Crystal record: K4InBr4Cl (I4/m)

This crystal was modelled from K4InBr5 (I4/m; itself a constructed crystal) by replacing 20% of the Br by Cl in an ordered pattern.

How was it computed?
Structure relaxed by HSE06 in the program VASP. Relaxed separately: r2SCAN (VASP) and the machine-learned potential PET-OMAD-S.

Computing times, on virtual CPUs of a shared Intel Xeon server
Method | k-points | One run
HSE06 (VASP) | 3×3×3 | 4 min on 12 CPUs
r2SCAN (VASP) | 4×4×4 | 3.3 min on 2 CPUs
SCAN+rVV10 (VASP) | 4×4×4 | 8 min on 1 CPU
r2SCAN+D3(BJ) (VASP) | 4×4×4 | 7.3 min on 1 CPU
PET-OMAD-S | n/a | under 1 s on 1 CPU
One run is the wall time to compute the 10-atom cell from scratch, at fixed geometry with those k-points, plus any analysis of its bands, orbitals and charges, which differs between methods. Semilocal runs correct the energies, forces and stresses of HSE06 (VASP) for a coarse k-mesh, and a single run's time leaves them out.

The formation energy's elemental references include the Br2 molecule. The HSE06 k-mesh is coarse, which can put its gap about 0.05 eV off.

Where are the atoms?
The crystal is tetragonal (I4/m). Its primitive cell in JSON:
{"lattice_angstrom": [[-5.2313, 5.2313, 3.3143], [5.2313, -5.2313, 3.3143], [5.2313, 5.2313, -3.3143]], "species": ["K", "K", "K", "K", "Cl", "Br", "Br", "Br", "Br", "In"], "fractional": [[0.2085, 0.4022, 0.6107], [0.7915, 0.5978, 0.3893], [0.5978, 0.2085, 0.8063], [0.4022, 0.7915, 0.1937], [0.5, 0.5, 0.0], [0.0983, 0.6987, 0.7971], [0.9017, 0.3013, 0.2029], [0.3013, 0.0983, 0.3996], [0.6987, 0.9017, 0.6004], [0.0, 0.0, 0.0]]}

What does the calculation predict?
Method | Band gap (eV) | Formation energy (eV/atom) | Volume per atom (Å³) | Bulk modulus (GPa)
HSE06 | 4.00 | −1.712 | 36.28 | n/a
r2SCAN | 3.46 | −1.848 | 35.24 | n/a
PET-OMAD-S | n/a | −1.629 | 34.07 | 16

In HSE06 the gap is nearly direct.

What is known of its stability?
At 0 K, PET-OMAD-S finds it unstable, with imaginary vibration at the zone centre (down to 50i cm⁻¹). Its HSE06 energy of mixing from K4InBr5 and K4InCl5 in the I4/m structure is +4 meV/atom.